Relaxed point defects in C3S2 (Cmce)

Each is one defect in a periodic cell, named by the atoms that it adds and removes. Nearby atoms may have rearranged, and its site needn't be the most stable one. Unless it was free, the lattice is the bulk crystal's, which may come from another functional.

Cl in place of one S atom (C36ClS23, charge +1), loosely relaxed in r2SCAN+rVV10:
60
Lattice="9.1971 -2.5712 0 0 10.285 0 3.0657 -2.5712 12.9996" pbc="T T T"
C 0.021 5.22 0.036
C 6.042 5.146 0.131
C 9.024 -1.805 0.867
C 6.087 0.878 0.88
C 2.958 3.309 0.925
C 3.036 8.607 0.894
C 9.217 3.534 0.951
C 6.003 6.024 1.055
S 9.012 -0.773 2.025
S 3.003 -0.598 2.007
S 6.064 1.874 2.069
S 2.925 4.36 2.069
S 9.2 4.617 2.062
S 5.961 7.085 2.185
S 9.008 1.896 4.22
S 2.865 7.089 4.249
S 3.293 1.839 4.433
S 6.211 4.453 4.523
S 9.339 -3.2 4.58
S 6.283 -0.72 4.586
C 2.954 6.112 5.415
C 9.39 1.059 5.469
C 3.259 0.771 5.556
C 6.201 -1.799 5.693
C 6.198 3.388 5.651
C 9.246 6.023 5.707
C 2.959 5.221 6.369
C 3.214 -0.104 6.483
C 9.65 0.332 6.483
C 6.18 2.507 6.572
C 9.182 5.137 6.623
C 6.117 7.582 6.592
C 2.902 4.317 7.224
C 3.148 -0.951 7.438
C 10.254 -0.163 7.527
C 6.182 1.62 7.49
C 6.007 6.674 7.481
C 9.149 4.264 7.553
S 2.644 3.09 8.245
Cl 9.785 -1.478 8.494
S 3.048 -1.958 8.614
S 6.198 0.547 8.607
S 5.865 5.58 8.571
S 9.124 3.214 8.693
S 9.186 6.069 10.64
S 6.001 -2.067 10.941
S 3.191 0.757 10.937
S 2.948 5.643 10.908
S 6.211 3.155 10.981
S 9.125 0.617 11.097
C 9.176 -3.279 11.881
C 2.916 6.733 12.011
C 6.024 -1.009 12.07
C 3.126 1.79 12.092
C 6.167 4.246 12.081
C 9.116 1.689 12.215
C 9.165 -2.505 12.895
C 12.098 5.052 12.922
C 6.043 -0.13 12.994
C 6.13 5.143 12.986

Cl in place of one S atom (C36ClS23, charge -1), loosely relaxed in r2SCAN+rVV10:
60
Lattice="9.1971 -2.5712 0 0 10.285 0 3.0657 -2.5712 12.9996" pbc="T T T"
C 3.01 2.494 0.037
C 0.011 5.188 0.025
C 6.049 5.203 0.158
C 9.056 -1.812 0.851
C 6.099 0.867 0.87
C 9.208 3.518 0.928
C 3.061 8.585 0.929
C 2.984 3.379 0.955
C 6.031 6.076 1.09
S 9.058 -0.761 1.993
S 9.228 4.595 2.041
S 3.045 -0.648 2.065
S 6.093 1.868 2.053
S 2.934 4.444 2.082
S 5.991 7.116 2.24
S 9.108 1.97 4.189
S 3.234 1.905 4.422
S 3.175 6.987 4.412
S 6.184 4.456 4.503
S 9.28 -3.163 4.569
S 6.407 -0.655 4.558
C 9.399 1.08 5.441
C 3.225 0.822 5.532
C 6.131 -1.81 5.574
C 6.194 3.384 5.62
C 3.11 5.92 5.577
C 9.239 6.035 5.671
C 3.193 -0.06 6.45
C 9.615 0.348 6.451
C 6.194 2.498 6.536
C 3.002 5.044 6.496
C 5.989 7.567 6.454
C 9.194 5.147 6.585
C 3.129 -0.917 7.392
C 6.201 1.611 7.448
C 5.856 6.68 7.369
C 10.146 -0.162 7.544
C 3.15 4.282 7.545
C 9.172 4.268 7.506
S 2.46 3.03 8.321
Cl 9.487 -1.549 8.39
S 3.037 -1.946 8.548
S 5.738 5.63 8.51
S 6.224 0.532 8.562
S 9.146 3.216 8.646
S 9.152 6.027 10.658
S 6.181 3.207 10.938
S 2.948 5.661 10.866
S 6.014 -2.023 10.989
S 3.142 0.662 10.987
S 9.122 0.665 11.128
C 9.163 -3.314 11.891
C 2.919 6.722 11.997
C 6.046 -0.962 12.121
C 3.104 1.728 12.113
C 6.16 4.268 12.069
C 9.111 1.74 12.249
C 9.166 -2.528 12.895
C 12.113 5.032 12.918
C 6.143 5.141 12.998

Cl in place of one S atom (C36ClS23, charge -3), loosely relaxed in r2SCAN+rVV10:
60
Lattice="9.1971 -2.5712 0 0 10.285 0 3.0657 -2.5712 12.9996" pbc="T T T"
C 6.23 5.118 0.045
C 9.128 7.695 0.046
C 0.119 5.168 0.058
C 3.123 8.491 0.77
C 3.196 3.363 0.919
C 9.205 -1.757 1.01
C 6.278 0.833 0.961
C 9.265 3.449 1.01
C 6.199 5.951 1.012
S 3.132 -0.729 1.905
S 3.28 4.411 2.062
S 9.316 -0.745 2.186
S 6.416 1.767 2.197
S 9.176 4.472 2.172
S 6.157 6.957 2.198
S 9.24 1.871 4.183
S 3.024 1.871 4.336
S 5.948 4.304 4.328
S 2.955 7.041 4.301
S 6.067 -0.8 4.457
S 9.098 7.005 4.554
C 3.143 5.928 5.385
C 3.065 0.863 5.514
C 8.971 1.085 5.531
C 6.052 -1.876 5.58
C 6.021 3.348 5.592
C 9.183 5.888 5.634
C 3.209 5.065 6.318
C 3.091 0.032 6.482
C 9.244 5 6.544
C 6.057 7.542 6.514
C 8.733 0.444 6.588
C 6.121 2.545 6.571
C 3.286 4.208 7.266
C 3.098 -0.808 7.438
C 9.312 4.168 7.509
C 6.107 6.7 7.47
C 6.008 1.815 7.648
C 8.197 0.002 7.721
Cl 8.762 -1.464 8.525
S 6.696 0.605 8.479
S 3.32 3.198 8.451
S 3.093 -1.846 8.599
S 6.181 5.689 8.647
S 9.398 3.191 8.713
S 9.1 6.027 10.719
S 6.282 3.042 10.845
S 5.935 -2.003 10.93
S 3.19 0.743 10.918
S 3.018 5.823 10.923
S 9.346 0.638 10.952
C 9.189 -3.294 11.944
C 6.228 4.131 11.952
C 6.079 -0.953 12.067
C 9.323 1.684 12.107
C 3.19 1.757 12.102
C 2.999 6.849 12.093
C 9.258 -2.512 12.945
C 6.188 5.037 12.852
C 6.192 -0.084 12.992

Cl in place of one S atom (C36ClS23, charge -2, atomic moments summing to 0.5 μB), loosely relaxed in r2SCAN+rVV10:
60
Lattice="9.1971 -2.5712 0 0 10.285 0 3.0657 -2.5712 12.9996" pbc="T T T"
C 0.152 5.173 0.041
C 9.118 7.655 0
C 3.134 2.509 0.053
C 6.222 5.102 0.065
C 3.108 8.491 0.743
C 9.158 -1.777 0.947
C 6.287 0.86 0.947
C 3.172 3.401 0.966
C 9.277 3.466 0.979
C 6.168 5.954 1.012
S 3.092 -0.71 1.857
S 9.212 -0.74 2.101
S 3.21 4.466 2.092
S 9.164 4.499 2.13
S 6.394 1.815 2.167
S 6.09 6.986 2.17
S 9.321 1.868 4.205
S 3.056 1.885 4.405
S 6.03 4.322 4.394
S 2.987 7.113 4.353
S 6.111 -0.724 4.498
S 9.137 7.081 4.538
C 3.131 5.977 5.417
C 8.983 1.047 5.516
C 6.063 -1.814 5.6
C 3.069 0.861 5.565
C 6.056 3.342 5.639
C 9.175 5.964 5.616
C 3.181 5.088 6.326
C 3.077 0.015 6.521
C 9.208 5.065 6.517
C 6.047 7.581 6.511
C 8.706 0.395 6.557
C 6.134 2.521 6.606
C 3.225 4.22 7.265
C 6.076 6.715 7.446
C 3.07 -0.843 7.459
C 9.259 4.205 7.457
C 8.156 -0.086 7.665
C 6.014 1.771 7.666
S 3.236 3.194 8.433
Cl 8.759 -1.523 8.484
S 6.673 0.517 8.458
S 3.053 -1.898 8.6
S 9.327 3.186 8.623
S 6.109 5.669 8.588
S 9.193 6.006 10.742
S 6.32 3.019 10.845
S 3.27 0.732 10.917
S 3.068 5.744 10.917
S 6.032 -2.025 11.027
S 9.391 0.601 10.999
C 6.25 4.109 11.947
C 9.241 -3.3 11.954
C 6.122 -0.951 12.143
C 9.337 1.655 12.139
C 3.243 1.753 12.092
C 3.014 6.79 12.064
C 6.195 5.021 12.84
C 9.285 -2.502 12.944

Cl in place of one S atom (C36ClS23, atomic moments summing to 0.5 μB), loosely relaxed in r2SCAN+rVV10:
60
Lattice="9.1971 -2.5712 0 0 10.285 0 3.0657 -2.5712 12.9996" pbc="T T T"
C 2.993 2.473 0.03
C 9.195 2.615 0.012
C 6.038 5.17 0.116
C 9.053 -1.802 0.848
C 6.095 0.875 0.871
C 2.982 3.365 0.94
C 9.179 3.516 0.914
C 3.028 8.592 0.906
C 6.031 6.054 1.036
S 9.052 -0.755 1.992
S 2.999 -0.629 2.032
S 9.165 4.598 2.022
S 6.089 1.88 2.054
S 2.945 4.438 2.059
S 6.013 7.112 2.169
S 9.082 1.928 4.204
S 3.268 1.879 4.43
S 3.087 7.076 4.431
S 6.2 4.458 4.517
S 9.32 -3.192 4.557
S 6.392 -0.61 4.576
C 9.391 1.047 5.451
C 3.243 0.808 5.551
C 6.201 3.389 5.639
C 3.02 6.004 5.556
C 6.249 -1.715 5.655
C 9.247 6.022 5.677
C 3.203 -0.067 6.477
C 9.612 0.303 6.456
C 2.943 5.101 6.469
C 6.137 7.657 6.538
C 6.194 2.505 6.557
C 9.191 5.139 6.596
C 3.14 -0.923 7.419
C 2.948 4.247 7.407
C 6.027 6.752 7.43
C 10.17 -0.221 7.522
C 6.194 1.62 7.475
C 9.161 4.266 7.523
S 2.478 3.003 8.32
Cl 9.541 -1.578 8.381
S 5.904 5.663 8.527
S 3.052 -1.953 8.577
S 6.207 0.547 8.592
S 9.129 3.218 8.667
S 9.157 6.019 10.671
S 2.948 5.653 10.882
S 6.003 -2.045 10.986
S 3.155 0.653 10.982
S 6.183 3.179 10.952
S 9.082 0.615 11.108
C 9.16 -3.308 11.898
C 2.923 6.728 11.998
C 6.033 -0.984 12.113
C 3.101 1.724 12.101
C 6.148 4.252 12.07
C 9.091 1.699 12.213
C 9.161 -2.517 12.895
C 12.113 5.043 12.914
C 6.119 5.138 12.986

Cl in place of one S atom (C36ClS23, charge +1), loosely relaxed in HSE06:
60
Lattice="9.1971 -2.5712 0 0 10.285 0 3.0657 -2.5712 12.9996" pbc="T T T"
C 2.98 2.455 -0.001
C 0.017 5.219 0.047
C 6.048 5.151 0.126
C 9.026 -1.809 0.869
C 6.081 0.86 0.886
C 2.963 3.311 0.935
C 3.031 8.589 0.893
C 9.206 3.522 0.969
C 6.008 6.018 1.055
S 9.014 -0.795 2.031
S 2.992 -0.632 2.011
S 6.059 1.837 2.079
S 2.928 4.339 2.087
S 9.194 4.58 2.092
S 5.967 7.063 2.188
S 9.03 1.876 4.217
S 2.926 7.097 4.261
S 3.292 1.794 4.415
S 6.195 4.431 4.516
S 6.307 -0.753 4.571
S 9.347 7.061 4.57
C 2.966 6.109 5.403
C 3.256 0.747 5.545
C 9.39 1.046 5.472
C 6.18 3.383 5.648
C 6.221 -1.813 5.685
C 9.247 6.02 5.705
C 2.94 5.207 6.355
C 3.213 -0.115 6.481
C 9.654 0.335 6.493
C 6.168 2.511 6.573
C 9.182 5.147 6.628
C 6.133 7.585 6.595
C 2.842 4.305 7.193
C 3.142 -0.945 7.444
C 10.246 -0.155 7.545
C 6.182 1.627 7.49
C 6.021 6.695 7.496
C 9.143 4.283 7.562
S 2.59 3.091 8.237
Cl 9.729 -1.477 8.478
S 3.046 -1.933 8.625
S 6.204 0.567 8.606
S 5.873 5.622 8.594
S 9.114 3.252 8.707
S 9.19 6.084 10.643
S 6.022 -2.023 10.931
S 3.192 0.79 10.936
S 2.967 5.678 10.895
S 6.214 3.175 10.965
S 9.132 0.643 11.087
C 9.178 -3.279 11.885
C 2.928 6.748 12.003
C 6.037 -0.982 12.064
C 3.126 1.803 12.096
C 6.166 4.248 12.068
C 9.127 1.704 12.203
C 9.164 -2.515 12.899
C 12.1 5.057 12.92
C 6.13 5.137 12.979

Cl in place of one S atom (C36ClS23, atomic moments summing to 0.5 μB), loosely relaxed in HSE06:
60
Lattice="9.1971 -2.5712 0 0 10.285 0 3.0657 -2.5712 12.9996" pbc="T T T"
C 2.994 2.486 0.032
C 9.186 2.612 0.017
C 6.045 5.174 0.101
C 9.051 -1.81 0.852
C 6.081 0.86 0.881
C 9.163 3.501 0.927
C 3.024 8.572 0.904
C 2.977 3.362 0.953
C 6.031 6.044 1.03
S 9.048 -0.783 2.002
S 2.993 -0.668 2.036
S 9.144 4.565 2.04
S 6.07 1.85 2.064
S 2.94 4.412 2.08
S 6.01 7.083 2.168
S 9.099 1.906 4.201
S 3.271 1.829 4.405
S 3.125 7.039 4.443
S 6.412 -0.643 4.549
S 6.187 4.441 4.514
S 9.323 7.071 4.544
C 3.246 0.781 5.535
C 9.401 1.041 5.453
C 6.275 -1.721 5.642
C 6.183 3.39 5.64
C 3.031 5.976 5.561
C 9.248 6.022 5.671
C 3.207 -0.079 6.471
C 9.607 0.305 6.463
C 2.934 5.076 6.476
C 6.169 7.672 6.543
C 6.177 2.516 6.563
C 9.187 5.151 6.597
C 3.138 -0.921 7.423
C 2.914 4.224 7.405
C 6.062 6.783 7.447
C 10.153 -0.202 7.539
C 6.186 1.635 7.48
C 9.148 4.288 7.53
S 2.446 2.996 8.338
Cl 9.516 -1.54 8.401
S 3.047 -1.93 8.587
S 6.203 0.573 8.597
S 5.93 5.714 8.551
S 9.106 3.258 8.677
S 9.167 6.03 10.678
S 6.168 3.201 10.93
S 2.971 5.688 10.865
S 6.029 -1.995 10.967
S 3.156 0.685 10.971
S 9.104 0.648 11.082
C 9.162 -3.311 11.904
C 2.938 6.743 11.989
C 6.046 -0.954 12.102
C 3.097 1.736 12.096
C 6.139 4.257 12.053
C 9.11 1.718 12.189
C 9.156 -2.528 12.905
C 12.115 5.046 12.911
C 6.116 5.131 12.976

Cl in place of one S atom (C36ClS23, charge -1), loosely relaxed in HSE06:
60
Lattice="9.1971 -2.5712 0 0 10.285 0 3.0657 -2.5712 12.9996" pbc="T T T"
C 3.009 2.497 0.032
C 9.201 2.616 0.028
C 6.052 5.204 0.145
C 9.053 -1.821 0.854
C 6.089 0.854 0.875
C 9.198 3.507 0.937
C 3.051 8.568 0.926
C 2.984 3.371 0.958
C 6.029 6.065 1.084
S 9.048 -0.79 2.002
S 3.03 -0.687 2.072
S 6.082 1.836 2.062
S 2.934 4.417 2.089
S 9.214 4.565 2.055
S 5.982 7.085 2.239
S 9.123 1.939 4.161
S 3.242 1.867 4.409
S 3.2 6.943 4.435
S 6.431 -0.677 4.549
S 6.18 4.434 4.501
S 9.288 -3.186 4.555
C 9.412 1.079 5.426
C 3.228 0.805 5.526
C 6.147 -1.81 5.574
C 6.189 3.376 5.618
C 3.112 5.899 5.609
C 9.238 6.032 5.664
C 9.625 0.365 6.444
C 3.193 -0.064 6.452
C 6.189 2.497 6.538
C 3.013 5.042 6.537
C 5.997 7.577 6.456
C 9.189 5.154 6.584
C 3.122 -0.91 7.398
C 5.864 6.7 7.376
C 10.152 -0.143 7.537
C 6.197 1.617 7.453
C 9.159 4.287 7.512
C 3.148 4.287 7.592
S 2.447 3.023 8.337
Cl 9.476 -1.492 8.403
S 5.716 5.654 8.503
S 3.027 -1.921 8.558
S 6.214 0.556 8.571
S 9.128 3.253 8.655
S 9.154 6.043 10.659
S 2.973 5.699 10.846
S 6.179 3.229 10.922
S 6.028 -1.988 10.969
S 3.147 0.689 10.979
S 9.131 0.693 11.106
C 9.16 -3.31 11.892
C 2.935 6.737 11.984
C 6.056 -0.944 12.105
C 3.102 1.739 12.108
C 6.156 4.271 12.057
C 9.123 1.755 12.226
C 9.161 -2.533 12.898
C 12.116 5.035 12.914
C 6.138 5.136 12.989

Cl in place of one S atom (C36ClS23, charge -3), loosely relaxed in HSE06:
60
Lattice="9.1971 -2.5712 0 0 10.285 0 3.0657 -2.5712 12.9996" pbc="T T T"
C 6.225 5.121 0.043
C 0.122 5.167 0.052
C 9.13 7.712 0.051
C 3.126 8.487 0.785
C 3.2 3.335 0.923
C 9.209 -1.761 1.03
C 6.287 0.814 0.972
C 9.271 3.435 1.013
C 6.196 5.94 1.018
S 3.134 -0.751 1.924
S 3.285 4.359 2.075
S 9.328 -0.781 2.22
S 6.439 1.724 2.213
S 9.194 4.428 2.189
S 6.159 6.918 2.216
S 9.224 1.828 4.128
S 3.013 1.847 4.345
S 5.917 4.266 4.314
S 2.981 7.016 4.302
S 6.088 -0.831 4.446
S 9.118 6.964 4.548
C 3.164 5.91 5.383
C 3.046 0.854 5.523
C 8.96 1.085 5.498
C 6.064 -1.882 5.577
C 6.001 3.331 5.588
C 9.192 5.869 5.638
C 3.223 5.053 6.315
C 3.067 0.031 6.495
C 6.06 7.547 6.518
C 8.717 0.477 6.564
C 6.093 2.549 6.573
C 9.248 4.993 6.555
C 3.288 4.196 7.26
C 3.075 -0.797 7.455
C 9.312 4.173 7.528
C 6.101 6.714 7.478
C 8.194 0.04 7.707
C 5.983 1.823 7.657
S 3.327 3.191 8.435
Cl 8.8 -1.39 8.513
S 6.71 0.632 8.47
S 3.071 -1.812 8.624
S 9.399 3.219 8.738
S 6.163 5.718 8.656
S 9.096 6.065 10.704
S 6.267 3.075 10.846
S 5.941 -1.975 10.902
S 9.352 0.68 10.932
S 3.184 0.773 10.902
S 3.008 5.871 10.917
C 9.193 -3.284 11.941
C 6.224 4.151 11.952
C 6.087 -0.95 12.05
C 9.32 1.704 12.093
C 3.188 1.768 12.09
C 3 6.878 12.092
C 6.19 5.046 12.859
C 9.263 -2.52 12.95
C 6.198 -0.096 12.985

Cl in place of one S atom (C36ClS23, charge -2, atomic moments summing to 0.5 μB), loosely relaxed in HSE06:
60
Lattice="9.1971 -2.5712 0 0 10.285 0 3.0657 -2.5712 12.9996" pbc="T T T"
C 0.152 5.171 0.041
C 3.139 2.512 0.064
C 6.217 5.102 0.061
C 3.109 8.478 0.755
C 9.15 -1.786 0.946
C 6.29 0.849 0.959
C 3.168 3.391 0.986
C 9.278 3.451 0.99
C 6.159 5.946 1.012
S 3.087 -0.742 1.874
S 9.193 -0.771 2.107
S 3.196 4.435 2.118
S 6.398 1.786 2.181
S 9.167 4.452 2.154
S 6.077 6.959 2.173
S 9.338 1.807 4.162
S 3.042 1.868 4.421
S 6.016 4.293 4.393
S 3.018 7.097 4.359
S 6.137 -0.734 4.499
S 9.159 7.07 4.53
C 3.151 5.966 5.417
C 8.985 1.021 5.489
C 6.076 -1.809 5.601
C 3.051 0.855 5.578
C 6.05 3.325 5.642
C 9.179 5.969 5.611
C 3.193 5.08 6.323
C 3.054 0.015 6.535
C 8.698 0.399 6.536
C 9.201 5.077 6.515
C 6.048 7.593 6.515
C 6.116 2.522 6.614
C 3.226 4.21 7.258
C 6.063 6.731 7.448
C 3.047 -0.836 7.475
C 9.241 4.223 7.456
C 8.152 -0.07 7.655
C 5.997 1.776 7.681
S 6.688 0.534 8.45
S 3.238 3.188 8.416
Cl 8.784 -1.479 8.474
S 3.031 -1.874 8.62
S 9.301 3.211 8.617
S 6.077 5.69 8.584
S 9.216 6.03 10.743
S 6.31 3.053 10.832
S 3.273 0.765 10.903
S 3.083 5.772 10.901
S 6.064 -1.991 11.024
S 9.403 0.634 10.982
C 6.249 4.123 11.941
C 9.255 -3.294 11.959
C 6.139 -0.936 12.146
C 9.337 1.669 12.127
C 3.243 1.766 12.084
C 3.025 6.803 12.05
C 6.198 5.022 12.844
C 9.291 -2.506 12.952
C 12.188 5.086 12.989

One S vacancy (C36S23), loosely relaxed in r2SCAN+rVV10:
59
Lattice="9.1971 -2.5712 0 0 10.285 0 3.0657 -2.5712 12.9996" pbc="T T T"
C 3.072 2.551 0.054
C 6.133 5.879 0.775
C 9.142 -1.716 0.879
C 6.132 0.894 0.917
C 3.093 3.463 0.944
C 9.192 3.481 0.882
C 3.073 8.57 0.913
S 6.119 6.937 1.913
S 9.137 -0.662 2.016
S 3.103 4.558 2.039
S 9.175 4.578 1.975
S 3.055 -0.67 2.06
S 6.115 1.91 2.095
S 9.116 2.053 4.317
S 6.26 -0.704 4.43
S 9.292 7.071 4.447
S 3.082 1.966 4.464
S 6.229 4.466 4.536
S 3.142 7.029 4.556
C 9.12 1.109 5.529
C 6.263 -1.722 5.604
C 3.076 0.895 5.586
C 9.25 6.039 5.606
C 6.135 3.416 5.677
C 3.099 5.962 5.681
C 3.066 0.012 6.504
C 9.136 0.311 6.548
C 9.216 5.18 6.546
C 6.254 -2.565 6.559
C 6.089 2.534 6.596
C 3.044 5.069 6.588
C 3.057 -0.873 7.422
C 6.106 1.633 7.499
C 2.972 4.163 7.483
C 9.191 4.319 7.486
C 6.189 6.838 7.476
C 9.168 -0.436 7.584
S 3.059 -1.944 8.54
S 6.161 0.543 8.587
S 2.853 3.063 8.564
S 9.163 3.279 8.636
S 6.089 5.762 8.588
S 9.207 6.078 10.689
S 9.157 0.472 10.816
S 6.168 3.186 10.931
S 3.071 5.733 10.92
S 6.051 -2.002 11.047
S 3.188 0.588 10.983
C 9.203 -3.278 11.936
C 9.176 1.534 11.941
C 3.029 6.804 12.038
C 3.125 1.668 12.09
C 6.159 4.253 12.055
C 6.095 -0.924 12.155
C 9.204 -2.502 12.948
C 9.201 2.431 12.851
C 3.078 2.57 12.991
C 6.148 5.133 12.977
C 12.206 5.121 12.954

One S vacancy (C36S23, charge +1, atomic moments summing to 0.6 μB), loosely relaxed in r2SCAN+rVV10:
59
Lattice="9.1971 -2.5712 0 0 10.285 0 3.0657 -2.5712 12.9996" pbc="T T T"
C 2.963 2.535 0.184
C 9.094 -1.899 0.836
C 9.162 3.577 0.814
C 6.102 0.925 0.92
C 6.018 5.945 0.922
C 3.084 8.49 0.941
C 2.948 3.454 1.066
S 9.135 4.673 1.909
S 9.093 -0.894 2.022
S 3.08 -0.769 2.107
S 5.977 1.953 2.086
S 6.043 6.991 2.068
S 2.916 4.559 2.154
S 8.764 2.028 3.741
S 6.31 -0.72 4.44
S 3.218 1.863 4.419
S 9.408 6.955 4.542
S 6.244 4.463 4.585
S 3.205 7.068 4.735
C 9.122 1.313 5.046
C 3.221 0.797 5.545
C 6.328 -1.735 5.616
C 6.215 3.386 5.702
C 9.308 5.934 5.711
C 3.142 5.996 5.829
C 9.523 0.742 6.14
C 3.208 -0.076 6.475
C 6.319 -2.579 6.569
C 6.199 2.485 6.603
C 3.056 5.064 6.726
C 9.231 5.089 6.663
C 10.041 0.249 7.171
C 3.166 -0.924 7.428
C 6.186 1.587 7.511
C 6.248 6.84 7.503
C 2.957 4.143 7.58
C 9.183 4.256 7.626
S 2.12 2.87 8.243
S 3.121 -1.953 8.588
S 6.189 0.497 8.61
S 6.138 5.79 8.639
S 9.122 3.261 8.82
S 9.26 6.134 10.679
S 3.034 5.621 10.812
S 3.215 0.658 10.941
S 6.151 3.173 10.896
S 8.938 0.498 11.007
S 6.015 -2.017 11.172
C 9.243 -3.235 11.933
C 2.981 6.68 11.944
C 3.122 1.749 12.037
C 6.149 4.218 12.043
C 9.006 1.595 12.096
C 6.019 -0.94 12.283
C 3.057 2.656 12.933
C 12.153 4.979 12.875
C 9.228 -2.468 12.952
C 9.06 2.5 12.993
C 6.148 5.074 12.988

One S vacancy (C36S23, charge +2), loosely relaxed in r2SCAN+rVV10:
59
Lattice="9.1971 -2.5712 0 0 10.285 0 3.0657 -2.5712 12.9996" pbc="T T T"
C 6.16 0.142 0.088
C 0.068 5.129 0.055
C 3.153 2.515 0.246
C 6.134 5.816 0.675
C 9.125 -2.033 0.776
C 3.053 8.391 0.891
C 9.228 3.456 0.952
C 6.223 0.96 1.062
C 3.23 3.424 1.129
S 6.119 6.898 1.786
S 9.089 -1.004 1.936
S 3.049 -0.896 2.076
S 9.191 4.504 2.104
S 6.3 1.969 2.242
S 3.325 4.543 2.206
S 9.743 1.866 3.7
S 6.233 -0.872 4.263
S 3.338 1.773 4.429
S 9.423 6.956 4.544
S 5.991 5.177 4.712
S 3.252 6.888 4.835
C 9.227 1.318 5.016
C 6.298 -1.742 5.543
C 3.329 0.735 5.583
C 9.327 5.941 5.714
C 5.824 4.093 5.765
C 2.998 5.795 5.906
C 8.627 0.96 6.127
C 3.323 -0.114 6.534
C 6.337 -2.474 6.59
C 5.816 3.094 6.615
C 2.869 4.841 6.74
C 9.249 5.097 6.669
C 7.902 0.691 7.101
C 5.923 2.112 7.366
C 3.231 -0.959 7.489
C 2.73 3.864 7.555
C 6.272 6.986 7.564
C 9.211 4.289 7.656
S 6.585 0.761 8.099
S 2.601 2.678 8.53
S 3.121 -1.981 8.646
S 6.167 5.942 8.703
S 9.175 3.324 8.869
S 3.108 5.492 10.75
S 9.146 0.316 10.807
S 6.149 3.075 10.842
S 9.181 6.227 10.781
S 3.214 0.493 11.13
S 6.006 -1.979 11.191
C 9.178 1.433 11.882
C 3.043 6.532 11.894
C 6.133 4.129 11.981
C 9.2 -3.176 12.051
C 3.169 1.624 12.18
C 6.128 -0.935 12.32
C 9.205 2.348 12.768
C 12.204 4.822 12.836
C 6.119 4.989 12.921

Si in place of one S atom (C36S23Si, charge -2), loosely relaxed in r2SCAN+rVV10:
60
Lattice="9.1971 -2.5712 0 0 10.285 0 3.0657 -2.5712 12.9996" pbc="T T T"
C 9.127 2.592 0.018
C 0.123 0.109 0.078
C 3.014 7.664 0.052
C 6.114 -0.123 0.17
C 6.105 5.716 0.805
C 3.062 3.426 0.898
C 9.242 -1.54 0.958
C 6.089 0.818 1.028
C 9.136 3.413 0.995
C 3.017 8.544 0.974
S 9.147 -0.431 2.039
S 6.054 6.772 1.954
S 3.024 -0.67 2.097
S 6.064 1.939 2.106
S 2.901 4.405 2.098
S 9.174 4.394 2.199
S 9.215 -2.985 4.227
S 6.196 -0.693 4.401
S 3.122 1.935 4.418
S 6.18 4.497 4.406
S 3.045 7.011 4.404
S 9.397 1.744 4.652
C 9.18 6.26 5.379
C 6.133 -1.743 5.538
C 6.21 3.393 5.503
C 2.973 5.932 5.53
C 3.035 0.903 5.572
C 9.29 0.744 5.871
C 9.146 5.401 6.317
C 6.184 2.492 6.402
C 2.969 0.045 6.515
C 2.986 5.076 6.475
C 6.079 7.674 6.471
C 9.248 -0.072 6.846
C 9.108 4.522 7.24
C 6.148 1.617 7.33
C 2.951 -0.837 7.432
C 2.995 4.226 7.427
C 6.039 6.817 7.413
C 9.216 -0.874 7.87
S 9.073 3.473 8.381
S 2.989 -1.938 8.531
S 6.093 0.577 8.48
S 3.066 3.222 8.615
S 6.002 5.782 8.567
Si 9.3 -1.858 9.264
S 9.304 0.924 10.369
S 6.486 -1.85 10.823
S 3.019 0.674 10.938
S 6.106 3.184 10.967
S 3.176 5.857 11.046
S 9.238 5.482 11.29
C 9.252 1.679 11.728
C 6.319 -0.822 11.98
C 3.026 1.722 12.085
C 6.094 4.223 12.12
C 3.196 6.933 12.168
C 9.206 -3.664 12.339
C 6.229 0.034 12.926
C 9.215 2.298 12.854

Si in place of one S atom (C36S23Si), loosely relaxed in r2SCAN+rVV10:
60
Lattice="9.1971 -2.5712 0 0 10.285 0 3.0657 -2.5712 12.9996" pbc="T T T"
C 6.429 0.581 0.109
C 0.18 5.302 0.128
C 3.074 2.679 0.223
C 5.667 4.962 0.412
C 9.032 -1.881 0.715
C 2.974 8.865 0.863
C 9.318 3.521 1.127
C 6.502 1.182 1.257
C 2.921 3.41 1.271
S 5.546 6.001 1.551
S 9.057 -0.851 1.871
S 2.907 -0.41 2.035
S 9.243 4.46 2.359
S 2.636 4.219 2.56
S 6.604 1.785 2.664
S 5.925 -1.405 3.494
S 3.062 7.172 4.33
S 9.568 -3.048 4.519
S 3.59 1.805 4.575
S 6.497 4.661 4.568
C 6.22 -1.973 4.933
S 9.15 1.253 4.887
C 3.085 6.11 5.454
C 3.482 0.724 5.68
C 6.399 3.651 5.74
C 9.493 6.224 5.689
C 8.796 0.209 6.027
C 6.38 -2.476 6.078
C 3.086 5.209 6.358
C 3.368 -0.15 6.599
C 9.423 5.383 6.646
C 6.289 2.814 6.695
C 8.512 -0.607 6.949
C 2.981 4.26 7.2
C 6.943 -2.508 7.3
C 3.3 -0.962 7.578
C 6.146 1.96 7.628
C 9.35 4.534 7.595
C 7.995 -1.571 7.726
S 2.843 3.1 8.22
S 6.546 6.71 8.632
S 3.239 -1.939 8.78
S 5.943 0.95 8.788
S 9.273 3.513 8.758
Si 7.842 -1.979 9.544
S 9.088 0.087 10.023
S 9.31 -3.332 10.59
S 6.32 3.698 10.703
S 2.901 5.494 10.828
S 6.107 -1.699 11.038
S 3.368 0.931 10.953
C 8.891 0.815 11.416
C 6.201 4.66 11.913
C 2.881 6.611 11.902
C 9.423 -2.58 12.007
C 3.304 1.923 12.144
C 6.307 -0.613 12.2
C 8.866 1.572 12.43
C 12.072 4.966 12.779
C 6.107 5.458 12.902
